Relaxed crystal structures

CuScS2 (P3m1), relaxed in r2SCAN:
{"group": "P3m1", "cell": {"a": 7.473, "c": 6.065}, "sites": [["Sc", "1a", 0, 0, 0.99], ["Sc", "3d", 0.5064, 0.4936, 0.008], ["S", "1c", "2/3", "1/3", 0.2335], ["S", "3d", 0.166, 0.834, 0.2341], ["S", "1b", "1/3", "2/3", 0.7601], ["S", "3d", 0.8333, 0.1667, 0.7559], ["Cu", "3d", 0.1608, 0.8392, 0.6122], ["Cu", "1b", "1/3", "2/3", 0.3717]]}

NaScZrS4 (P21/m), relaxed in r2SCAN:
{"group": "P2_1/m", "cell": {"a": 12.841, "b": 3.729, "c": 7.022, "beta": 108.42}, "sites": [["Na", "2e", 0.1338, 0.25, 0.4992], ["Sc", "2e", 0.8757, 0.25, -0.0014], ["Zr", "2e", 0.3767, 0.25, 0.0162], ["S", "2e", 0.0046, 0.25, 0.78], ["S", "2e", 0.7417, 0.25, 0.2108], ["S", "2e", 0.502, 0.25, 0.7846], ["S", "2e", 0.2457, 0.25, 0.2143]]}

CuScS2 (P1), relaxed in r2SCAN:
{"group": "P1", "cell": {"a": 6.464, "b": 9.883, "c": 7.126, "alpha": 119.67, "beta": 90.11, "gamma": 109.13}, "sites": [["Sc", "1a", 0, 0, 0], ["Sc", "1a", 0.6042, 0.2099, 0.0146], ["Sc", "1a", 0.2267, 0.4143, 0.0196], ["Sc", "1a", 0.8055, 0.6067, 0.0166], ["Sc", "1a", 0.3995, 0.8015, 0.005], ["S", "1a", 0.382, 0.0977, 0.2411], ["S", "1a", 0.9882, 0.2973, 0.2393], ["S", "1a", 0.5915, 0.4973, 0.2373], ["S", "1a", 0.1871, 0.6979, 0.2395], ["S", "1a", 0.787, 0.8998, 0.2418], ["S", "1a", 0.8273, 0.3081, 0.7641], ["S", "1a", 0.4246, 0.5078, 0.765], ["S", "1a", 0.0205, 0.707, 0.7638], ["S", "1a", 0.6205, 0.91, 0.7671], ["S", "1a", 0.2231, 0.1032, 0.7549], ["Cu", "1a", 0.4513, 0.2522, 0.6171], ["Cu", "1a", 0.0775, 0.4619, 0.6155], ["Cu", "1a", 0.2574, 0.8413, 0.6138], ["Cu", "1a", 0.8594, 0.0357, 0.6174], ["Cu", "1a", 0.7479, 0.1559, 0.3813]]}

CuScS2 (P1), relaxed in r2SCAN:
{"group": "P1", "cell": {"a": 6.468, "b": 9.903, "c": 6.053, "alpha": 90.02, "beta": 90.09, "gamma": 109.07}, "sites": [["Sc", "1a", 0, 0, 0], ["Sc", "1a", 0.5917, 0.211, 0.0078], ["Sc", "1a", 0.2002, 0.4016, 0.0024], ["Sc", "1a", 0.7857, 0.5899, 0.0048], ["Sc", "1a", 0.3859, 0.7906, 0.0065], ["S", "1a", 0.3273, -0.0008, 0.2344], ["S", "1a", 0.9276, 0.1984, 0.2336], ["S", "1a", 0.526, 0.4004, 0.2315], ["S", "1a", 0.1237, 0.5975, 0.2333], ["S", "1a", 0.728, 0.7985, 0.2333], ["S", "1a", 0.6602, -0.0014, 0.7599], ["S", "1a", 0.2588, 0.1974, 0.7567], ["S", "1a", 0.8606, 0.3992, 0.7569], ["S", "1a", 0.4569, 0.5998, 0.7564], ["S", "1a", 0.0604, 0.7974, 0.7497], ["Cu", "1a", 0.3149, 0.0004, 0.612], ["Cu", "1a", 0.9397, 0.2099, 0.6113], ["Cu", "1a", 0.1248, 0.594, 0.6078], ["Cu", "1a", 0.7255, 0.788, 0.6113], ["Cu", "1a", 0.662, -0.0013, 0.3735]]}

CuScS2 (P1), no spin, relaxed in r2SCAN:
{"group": "P1", "cell": {"a": 6.465, "b": 9.883, "c": 7.126, "alpha": 60.3, "beta": 90.08, "gamma": 109.13}, "sites": [["Sc", "1a", 0, 0, 0.005], ["Sc", "1a", 0.596, 0.2008, 0.016], ["Sc", "1a", 0.2082, 0.3898, 0.0248], ["Sc", "1a", 0.8035, 0.5863, 0.0242], ["Sc", "1a", 0.3948, 0.7973, 0.0167], ["S", "1a", 0.2848, 0.9037, 0.2488], ["S", "1a", 0.8866, 0.1022, 0.2473], ["S", "1a", 0.491, 0.3047, 0.2423], ["S", "1a", 0.0926, 0.5037, 0.2463], ["S", "1a", 0.6872, 0.7037, 0.2447], ["S", "1a", 0.5172, 0.6934, 0.7706], ["S", "1a", 0.1125, 0.891, 0.7727], ["S", "1a", 0.713, 0.0936, 0.7727], ["S", "1a", 0.313, 0.2946, 0.7693], ["S", "1a", 0.9207, 0.4962, 0.7622], ["Cu", "1a", 0.2024, 0.7553, 0.6253], ["Cu", "1a", 0.8269, 0.9672, 0.6226], ["Cu", "1a", 0.0102, 0.3474, 0.6203], ["Cu", "1a", 0.6141, 0.5399, 0.619], ["Cu", "1a", 0.5924, 0.8456, 0.3883]]}

CuScS2 (Cm), no spin, relaxed in r2SCAN:
{"group": "Cm", "cell": {"a": 32.475, "b": 3.746, "c": 6.054, "beta": 89.93}, "sites": [["Sc", "2a", 0, 0, 0], ["Sc", "2a", 0.2023, 0, 0.0075], ["Sc", "2a", 0.3981, 0, 0.0004], ["Sc", "2a", 0.6094, 0, -0.0062], ["Sc", "2a", 0.7996, 0, 0.0079], ["S", "2a", 0.0676, 0, 0.2287], ["S", "2a", 0.2692, 0, 0.2352], ["S", "2a", 0.4675, 0, 0.2299], ["S", "2a", 0.6694, 0, 0.228], ["S", "2a", 0.8689, 0, 0.2293], ["S", "2a", 0.1361, 0, 0.7566], ["S", "2a", 0.3354, 0, 0.7468], ["S", "2a", 0.5345, 0, 0.7552], ["S", "2a", 0.7367, 0, 0.7578], ["S", "2a", 0.9346, 0, 0.7469], ["Cu", "2a", 0.0729, 0, 0.6107], ["Cu", "2a", 0.2666, 0, 0.61], ["Cu", "2a", 0.4664, 0, 0.609], ["Cu", "2a", 0.8675, 0, 0.6036], ["Cu", "2a", 0.5347, 0, 0.3684]]}

AgScS2 (P3m1), relaxed in r2SCAN:
{"group": "P3m1", "cell": {"a": 7.613, "c": 6.818}, "sites": [["Sc", "1a", 0, 0, 0.99], ["Sc", "3d", 0.5046, 0.4954, -0.0017], ["S", "1c", "2/3", "1/3", 0.193], ["S", "3d", 0.1667, 0.8333, 0.1965], ["S", "1b", "1/3", "2/3", 0.7907], ["S", "3d", 0.8328, 0.1672, 0.7881], ["Ag", "3d", 0.1295, 0.8705, 0.5494], ["Ag", "1b", "1/3", "2/3", 0.4229]]}

AgScS2 (R3m), no spin, relaxed in r2SCAN:
{"group": "R3m", "cell": {"a": 7.588, "c": 20.585}, "sites": [["Sc", "3a", 0, 0, 0], ["Sc", "9b", 0.5065, 0.4935, 0.0108], ["S", "3a", 0, 0, 0.7441], ["S", "9b", 0.1637, 0.8363, 0.0732], ["S", "3a", 0, 0, 0.2748], ["S", "9b", 0.4985, 0.5015, 0.2708], ["Ag", "9b", 0.2038, 0.7962, 0.1896], ["Ag", "3a", 0, 0, 0.1537]]}

AgScS2 (P1), no spin, relaxed in r2SCAN:
{"group": "P1", "cell": {"a": 6.51, "b": 9.998, "c": 6.775, "alpha": 89.88, "beta": 90.57, "gamma": 109.03}, "sites": [["Sc", "1a", 0, 0, 0], ["Sc", "1a", 0.5996, 0.2074, 0.0032], ["Sc", "1a", 0.2019, 0.4041, -0.001], ["Sc", "1a", 0.7958, 0.6006, 0.0018], ["Sc", "1a", 0.4002, 0.803, 0.0002], ["S", "1a", 0.337, 0.004, 0.2073], ["S", "1a", 0.9357, 0.2032, 0.2029], ["S", "1a", 0.5335, 0.4025, 0.2066], ["S", "1a", 0.136, 0.6039, 0.201], ["S", "1a", 0.7359, 0.8021, 0.2137], ["S", "1a", 0.6645, 0.0041, 0.8006], ["S", "1a", 0.2663, 0.2024, 0.7927], ["S", "1a", 0.8601, 0.4027, 0.789], ["S", "1a", 0.4624, 0.6042, 0.7899], ["S", "1a", 0.0628, 0.802, 0.7876], ["Ag", "1a", 0.1847, 0.002, 0.5366], ["Ag", "1a", 1.0261, 0.2739, 0.544], ["Ag", "1a", 0.0985, 0.5998, 0.5584], ["Ag", "1a", 0.6204, 0.5938, 0.4649], ["Ag", "1a", 0.6825, -0.0043, 0.4404]]}
